Relaxed structures: P21/c La2SiO5(010) on Fm-3m SrSe(100)

2 cells of La2SiO5(010) on 6 of SrSe(100), with [100] along [011]; the film is strained by −0.1% and −4.8% in the plane and +3.1% along its normal. The learned potential PET-MAD placed the film on the substrate, for up to three pairs of terminations. DFT then relaxed up to 6 Å on each side of the interface, with the rest of the substrate held and the rest of the film rigid, and the same atoms of each slab alone.

The interface (40 La, 100 O, 36 Se, 20 Si and 36 Sr atoms), relaxed in r2SCAN+rVV10:
232
Lattice="-8.8405 0 0 -4.4203 -13.2608 0 0 0 50.4" pbc="T T F"
Se -8.84 -13.257 6.768
Se -4.42 -13.257 6.768
Sr -11.049 -11.047 6.849
Sr -6.629 -11.047 6.849
Se -8.84 -8.836 6.768
Se -4.42 -8.836 6.768
Sr -6.629 -6.627 6.849
Sr -2.209 -6.627 6.849
Se -8.84 -4.416 6.768
Se -4.42 -4.416 6.768
Sr -6.629 -2.206 6.849
Sr -2.209 -2.206 6.849
Sr -13.256 -13.256 9.887
Sr -8.835 -13.256 9.887
Se -11.05 -11.047 9.912
Se -6.63 -11.047 9.912
Sr -8.835 -8.836 9.887
Sr -4.415 -8.836 9.887
Se -6.63 -6.627 9.912
Se -2.21 -6.627 9.912
Sr -8.835 -4.415 9.887
Sr -4.415 -4.415 9.887
Se -6.63 -2.207 9.912
Se -2.21 -2.207 9.912
Sr -11.051 -11.051 13.023
Sr -6.63 -11.051 13.023
Se -8.841 -8.841 13.023
Se -4.42 -8.841 13.023
Sr -6.63 -6.63 13.023
Sr -2.21 -6.63 13.023
Se -8.841 -4.42 13.023
Se -4.42 -4.42 13.023
Sr -6.63 -2.21 13.023
Sr -2.21 -2.21 13.023
Se -4.42 0 13.023
Se 0 0 13.023
Se -11.051 -11.051 16.148
Se -6.63 -11.051 16.148
Sr -8.841 -8.841 16.148
Sr -4.42 -8.841 16.148
Se -6.63 -6.63 16.148
Se -2.21 -6.63 16.148
Sr -8.841 -4.42 16.148
Sr -4.42 -4.42 16.148
Se -6.63 -2.21 16.148
Se -2.21 -2.21 16.148
Sr -4.42 0 16.148
Sr 0 0 16.148
Se -4.419 -4.388 19.097
Sr -6.646 -6.645 19.188
Se -8.881 -4.441 19.208
Sr -2.176 -2.189 19.245
Se -13.229 -13.228 19.32
Se -4.44 -8.856 19.349
Se -8.812 -8.84 19.331
Sr -2.228 -6.68 19.287
Sr -6.681 -2.21 19.254
Sr -6.623 -11.058 19.358
Sr -11.014 -11.001 19.369
Se -4.427 -0.026 19.364
Sr -4.54 -4.371 21.946
Se -6.638 -6.391 22.179
Sr -8.982 -4.591 22.333
Se -2.105 -2.322 22.345
Sr -13.079 -13.233 22.4
Se -2.4 -6.528 22.401
Se -6.791 -2.374 22.393
Se -10.86 -10.928 22.548
Sr -8.574 -8.663 22.538
Se -6.509 -11.212 22.564
Sr -4.353 -0.193 22.613
Sr -4.615 -8.525 22.73
O -6.56 -8.625 24.461
O -4.162 -1.559 24.595
O -9.062 -8.026 25.019
O -9.663 -4.583 25.017
La -3.005 -3.761 25.053
O -3.945 -8.576 25.34
La -10.689 -9.763 25.429
O -6.731 -0.973 25.364
La -5.535 -10.602 25.525
La -8.221 -2.856 25.548
Si -7.575 -8.239 25.639
O -12.332 -11.355 25.678
Si -5.256 -1.53 25.75
O -3.659 -5.93 26.091
O -6.238 -12.833 26.238
O -1.809 -2.302 26.213
O -5.387 -3.079 26.317
Si -3.733 -7.498 26.56
O -7.301 -6.961 26.641
O -7.534 -9.546 26.669
La -9.498 -6.041 26.996
O -4.84 -0.555 27.028
Si -1.548 -0.948 27.066
O -11.119 -7.969 27.189
La -11.541 -12.759 27.318
O -7.885 -4.221 27.331
O -10.01 -10.886 27.354
O -8.794 -1.208 27.372
La -5.677 -5.178 27.569
La -7.902 -11.871 27.776
O -4.831 -7.577 27.758
O -5.739 -10.752 28.285
O -3.648 -4.104 28.357
O -2.337 -0.842 28.475
La -6.845 -8.434 28.862
O -9.007 -7.523 29.108
O -10.014 -4.703 29.117
La -4.603 -1.877 29.062
O -12.162 -11.292 29.221
La -10.564 -9.336 29.214
La -8.415 -2.749 29.283
O -6.769 -0.983 29.277
Si -4.845 -10.9 29.621
Si -2.66 -4.279 29.608
O -8.209 -10.288 29.696
O -6.064 -3.684 29.655
O -6.303 -6.215 29.938
O -8.61 -12.842 29.976
O -4.896 -9.502 30.459
O -2.686 -2.872 30.459
O -5.283 -12.033 30.731
O -3.072 -5.403 30.731
Si -8.629 -11.432 30.789
Si -6.419 -4.801 30.789
La -11.771 -12.951 31.145
La -9.561 -6.321 31.145
O -10.143 -11.004 31.2
O -11.148 -8.156 31.218
O -7.933 -4.373 31.2
O -8.938 -1.526 31.218
La -4.474 -7.25 31.46
La -2.264 -0.62 31.46
O -7.737 -11.591 32.116
O -5.527 -4.96 32.116
O -6.634 -8.274 32.158
O -4.424 -1.644 32.158
La -5.578 -10.565 32.811
La -3.368 -3.934 32.811
O -12.253 -11.473 33.055
La -10.667 -9.635 33.13
O -9.04 -7.689 33.076
O -10.043 -4.842 33.055
La -8.457 -3.005 33.13
O -6.83 -1.059 33.076
O -4.177 -8.719 33.541
Si -7.525 -8.117 33.485
O -1.966 -2.089 33.541
Si -5.315 -1.486 33.485
O -6.003 -12.816 33.813
O -3.793 -6.186 33.813
O -7.5 -9.516 34.327
O -5.289 -2.886 34.327
O -7.112 -6.985 34.598
O -4.902 -0.354 34.598
Si -3.767 -7.585 34.655
Si -1.557 -0.955 34.655
La -11.672 -12.698 35.012
La -9.462 -6.068 35.012
O -10.088 -10.863 35.084
O -11.093 -8.012 35.066
O -7.878 -4.232 35.084
O -8.883 -1.382 35.066
La -7.92 -11.765 35.329
La -5.71 -5.135 35.329
O -5.76 -10.743 36.025
O -4.659 -7.427 35.982
O -3.55 -4.112 36.025
O -2.448 -0.797 35.982
La -6.814 -8.451 36.681
La -4.604 -1.821 36.681
O -12.196 -11.327 36.944
O -8.981 -7.547 36.924
O -9.986 -4.696 36.944
O -6.771 -0.916 36.924
La -10.567 -9.383 36.998
La -8.357 -2.753 36.998
Si -4.87 -10.901 37.352
O -8.218 -10.3 37.411
Si -2.66 -4.271 37.352
O -6.008 -3.67 37.411
O -8.604 -12.833 37.686
O -6.393 -6.203 37.686
O -4.915 -9.497 38.177
O -2.705 -2.867 38.177
O -5.273 -12.033 38.453
Si -8.662 -11.428 38.526
O -3.063 -5.403 38.453
Si -6.452 -4.797 38.526
La -11.754 -12.988 38.87
O -10.169 -11.008 38.947
La -9.543 -6.358 38.87
O -7.959 -4.377 38.947
O -11.164 -8.149 38.956
O -8.954 -1.519 38.956
La -4.462 -7.233 39.214
La -2.252 -0.603 39.214
O -7.765 -11.58 39.854
O -6.629 -8.21 39.867
O -5.555 -4.95 39.854
O -4.419 -1.579 39.867
La -5.564 -10.504 40.435
La -3.354 -3.873 40.435
O -12.248 -11.512 40.821
O -9.066 -7.818 40.809
O -10.038 -4.882 40.821
O -6.856 -1.188 40.809
La -10.731 -9.586 41.022
La -8.52 -2.956 41.022
Si -7.515 -8.184 41.216
Si -5.305 -1.554 41.216
O -4.192 -8.653 41.383
O -1.982 -2.023 41.383
O -5.959 -12.736 41.453
O -3.748 -6.106 41.453
O -7.37 -9.638 41.924
O -5.16 -3.008 41.924
O -7.249 -6.97 42.249
O -5.038 -0.339 42.249
Si -3.757 -7.45 42.451
Si -1.547 -0.82 42.451
La -11.688 -12.739 42.633
La -9.477 -6.108 42.633
La -8.064 -11.825 42.678
La -5.853 -5.194 42.678
O -10.201 -11.019 42.815
O -11.079 -7.853 42.838
O -7.991 -4.389 42.815
O -8.869 -1.223 42.838
O -4.714 -7 43.641
O -2.503 -0.37 43.641

The strained slab of P21/c La2SiO5(010) alone (40 La, 100 O and 20 Si atoms), relaxed in r2SCAN+rVV10:
160
Lattice="-8.8405 0 0 -4.4203 -13.2608 0 0 0 33.6" pbc="T T F"
O -6.575 -8.7 7.213
O -4.365 -2.069 7.211
O -9.056 -7.858 8.015
O -6.846 -1.229 8.016
O -12.149 -11.312 8.074
O -9.939 -4.681 8.072
La -5.436 -10.511 8.16
La -3.226 -3.882 8.155
La -10.661 -9.576 8.267
La -8.453 -2.945 8.267
Si -7.535 -8.258 8.407
Si -5.324 -1.628 8.406
O -4.049 -8.728 8.629
O -1.843 -2.1 8.634
O -6.145 -12.692 8.937
O -3.933 -6.061 8.937
O -7.541 -9.603 9.402
O -5.329 -2.974 9.401
O -7.097 -7.051 9.474
O -4.886 -0.421 9.474
Si -3.776 -7.51 9.66
Si -1.567 -0.88 9.662
La -11.593 -12.75 9.857
La -9.384 -6.118 9.857
O -10.086 -10.833 10.058
O -11.064 -7.869 10.071
O -7.876 -4.202 10.057
O -8.854 -1.239 10.071
La -7.925 -11.828 10.446
La -5.714 -5.197 10.446
O -5.738 -10.745 11.015
O -4.655 -7.479 11.015
O -3.529 -4.115 11.016
O -2.443 -0.847 11.019
La -6.821 -8.477 11.648
La -4.611 -1.848 11.648
O -12.169 -11.321 11.912
O -8.973 -7.561 11.913
O -9.959 -4.69 11.911
O -6.762 -0.932 11.913
La -10.585 -9.353 12.004
La -8.375 -2.722 12.004
Si -4.837 -10.904 12.345
Si -2.627 -4.274 12.345
O -8.226 -10.297 12.416
O -6.016 -3.667 12.416
O -8.586 -12.838 12.692
O -6.376 -6.208 12.692
O -4.896 -9.501 13.189
O -2.686 -2.87 13.189
O -5.282 -12.032 13.461
Si -8.629 -11.43 13.519
O -3.072 -5.402 13.461
Si -6.418 -4.8 13.519
La -11.771 -12.95 13.875
O -10.143 -11.002 13.93
O -11.148 -8.155 13.948
La -9.561 -6.32 13.875
O -7.932 -4.372 13.93
O -8.938 -1.525 13.948
La -4.473 -7.249 14.19
La -2.263 -0.619 14.19
O -7.737 -11.589 14.846
O -5.527 -4.959 14.846
O -6.633 -8.273 14.888
O -4.423 -1.643 14.888
La -5.577 -10.563 15.541
La -3.367 -3.933 15.541
O -12.253 -11.471 15.785
O -9.039 -7.688 15.806
O -10.043 -4.841 15.785
O -6.829 -1.058 15.806
La -10.667 -9.634 15.86
La -8.457 -3.003 15.86
Si -7.524 -8.115 16.215
Si -5.314 -1.485 16.215
O -4.176 -8.718 16.271
O -1.966 -2.087 16.271
O -6.002 -12.815 16.543
O -3.792 -6.184 16.543
O -7.499 -9.515 17.057
O -5.289 -2.884 17.057
O -7.112 -6.983 17.328
O -4.901 -0.353 17.328
Si -3.767 -7.584 17.385
Si -1.557 -0.954 17.385
La -11.671 -12.697 17.742
La -9.461 -6.067 17.742
O -10.087 -10.861 17.814
O -11.093 -8.011 17.796
O -7.877 -4.231 17.814
O -8.883 -1.381 17.796
La -7.92 -11.764 18.059
La -5.709 -5.133 18.059
O -4.658 -7.426 18.712
O -2.448 -0.796 18.712
O -5.76 -10.742 18.755
O -3.55 -4.111 18.755
La -6.814 -8.45 19.411
La -4.604 -1.819 19.411
O -12.195 -11.325 19.674
La -10.566 -9.382 19.728
O -8.981 -7.545 19.654
O -9.985 -4.695 19.674
La -8.356 -2.752 19.728
O -6.771 -0.915 19.654
Si -4.869 -10.9 20.083
O -8.217 -10.299 20.141
Si -2.659 -4.269 20.083
O -6.007 -3.669 20.141
O -8.603 -12.832 20.416
O -6.393 -6.201 20.416
O -4.914 -9.496 20.907
O -2.704 -2.865 20.907
O -5.272 -12.032 21.183
O -3.062 -5.402 21.183
Si -8.662 -11.426 21.256
Si -6.452 -4.796 21.256
La -11.753 -12.987 21.6
La -9.543 -6.357 21.6
O -10.168 -11.006 21.677
O -11.164 -8.148 21.686
O -7.958 -4.376 21.677
O -8.954 -1.517 21.686
La -4.462 -7.231 21.944
La -2.252 -0.601 21.944
O -7.765 -11.579 22.584
O -6.629 -8.208 22.597
O -5.555 -4.949 22.584
O -4.419 -1.578 22.597
La -5.564 -10.502 23.165
La -3.354 -3.872 23.165
O -9.066 -7.817 23.539
O -6.856 -1.187 23.539
O -12.247 -11.511 23.551
O -10.037 -4.881 23.551
La -10.73 -9.585 23.752
La -8.52 -2.955 23.752
Si -7.515 -8.183 23.946
Si -5.304 -1.552 23.946
O -4.191 -8.652 24.113
O -1.981 -2.022 24.113
O -5.958 -12.735 24.183
O -3.748 -6.104 24.183
O -7.369 -9.637 24.654
O -5.159 -3.006 24.654
O -7.248 -6.968 24.98
O -5.038 -0.338 24.98
Si -3.757 -7.449 25.181
Si -1.547 -0.819 25.181
La -11.687 -12.737 25.364
La -8.063 -11.823 25.408
La -9.477 -6.107 25.364
La -5.853 -5.193 25.408
O -10.201 -11.018 25.545
O -7.991 -4.388 25.545
O -11.079 -7.852 25.568
O -8.868 -1.221 25.568
O -4.713 -6.999 26.371
O -2.503 -0.369 26.371
